Relaxed structures from a DFT study of the aqueous cleavage of the P-F bond of [PH(O)2-F]⁻ by acid hydrolysis with H3O⁺; 3 further explicit waters

They can include metastable forms and fragments. Learned potentials proposed many of the starting structures.

The reactants' complex (1 F, 10 H, 6 O and 1 P atoms, singlet), relaxed in B3LYP-D4 in a continuum of water:
18
pbc="F F F"
O 0.656 1.419 0.949
P 1.279 1.866 -0.337
O 0.622 1.504 -1.635
F 2.757 1.244 -0.375
O -1.292 -0.199 -1.485
O -2.027 0.787 0.78
O 0.804 -1.288 1.553
O -0.082 -2.324 -0.776
H 1.602 3.223 -0.306
H -1.714 0.129 -0.611
H -0.841 -1.101 -1.246
H -0.523 0.465 -1.632
H -2.26 0.127 1.452
H -1.1 1.06 0.988
H 0.796 -0.317 1.376
H 1.722 -1.496 1.785
H 0.276 -2.032 0.108
H -0.675 -3.068 -0.588

The products' complex (1 F, 10 H, 6 O and 1 P atoms, singlet), relaxed in B3LYP-D4 in a continuum of water:
18
pbc="F F F"
O 2.031 -0.57 0.665
P 1.768 -0.483 -0.878
O 1.506 1.011 -1.276
F -1.975 0.337 0.773
O -0.378 2.291 -0.112
O -1.809 -1.095 -1.083
O 0.037 -0.601 2.263
O 0.719 -1.436 -1.367
H 3.014 -0.74 -1.437
H -0.035 2.791 0.646
H -1.006 1.631 0.271
H 0.746 1.518 -0.796
H -0.808 -1.23 -1.234
H -2.162 -0.662 -1.878
H -0.181 -1.502 2.55
H -0.758 -0.28 1.772
H 1.214 -0.604 1.296
H -1.923 -0.377 -0.174

An intermediate (1 F, 10 H, 6 O and 1 P atoms, singlet), relaxed in B3LYP-D4 in a continuum of water:
18
pbc="F F F"
O -0.127 -0.052 1.702
P -0.85 1.085 1.002
O 0.433 1.511 -0.037
F -2.333 0.869 2.011
O -0.787 -1.579 -1.634
O 0.999 -1.727 0.248
O -1.805 0.767 -0.276
O 2.634 0.043 -0.686
H -0.903 2.368 1.535
H -1.246 -0.78 -1.297
H -1.465 -2.272 -1.663
H 0.325 -1.801 -0.51
H 1.764 -1.175 -0.134
H 0.534 -1.042 0.918
H -2.712 0.557 0.01
H 0.214 2.263 -0.61
H 1.933 0.704 -0.459
H 3.392 0.261 -0.122

An intermediate (1 F, 10 H, 6 O and 1 P atoms, singlet), relaxed in B3LYP-D4 in a continuum of water:
18
pbc="F F F"
O -3.449 -0.65 0.192
P -1.953 -0.219 -0.395
O -1.291 -1.623 -0.075
F -0.499 0.28 -1.237
O 2.577 0.393 0.16
O 0.573 2.135 0.984
O 1.29 -2.033 -0.276
O -1.735 0.933 0.673
H -2.562 0.032 -1.617
H 3.299 0.32 0.806
H 1.788 -1.19 -0.153
H 3.005 0.716 -0.65
H 1.313 1.557 0.683
H -0.831 1.384 0.686
H -0.296 -1.708 -0.228
H 1.559 -2.361 -1.149
H -3.45 -0.917 1.126
H 0.664 2.952 0.47

A reactant or product on its own (1 F, 1 H, 2 O and 1 P atoms, charge -1, singlet), relaxed in B3LYP-D4 in a continuum of water:
5
pbc="F F F"
O 1.458 -0.504 0.051
P 0.041 -0.063 -0.096
O -0.475 0.45 -1.398
F -0.19 1.123 0.99
H -0.835 -1.006 0.453

A reactant or product on its own (2 H, 3 O and 1 P atoms, charge -1, singlet), relaxed in B3LYP-D4 in a continuum of water:
6
pbc="F F F"
O -1.49 -0.586 0.144
P -0.251 0.258 0.244
O 0.128 0.874 1.558
O 1.047 -0.617 -0.218
H -0.303 1.258 -0.742
H 0.869 -1.187 -0.986
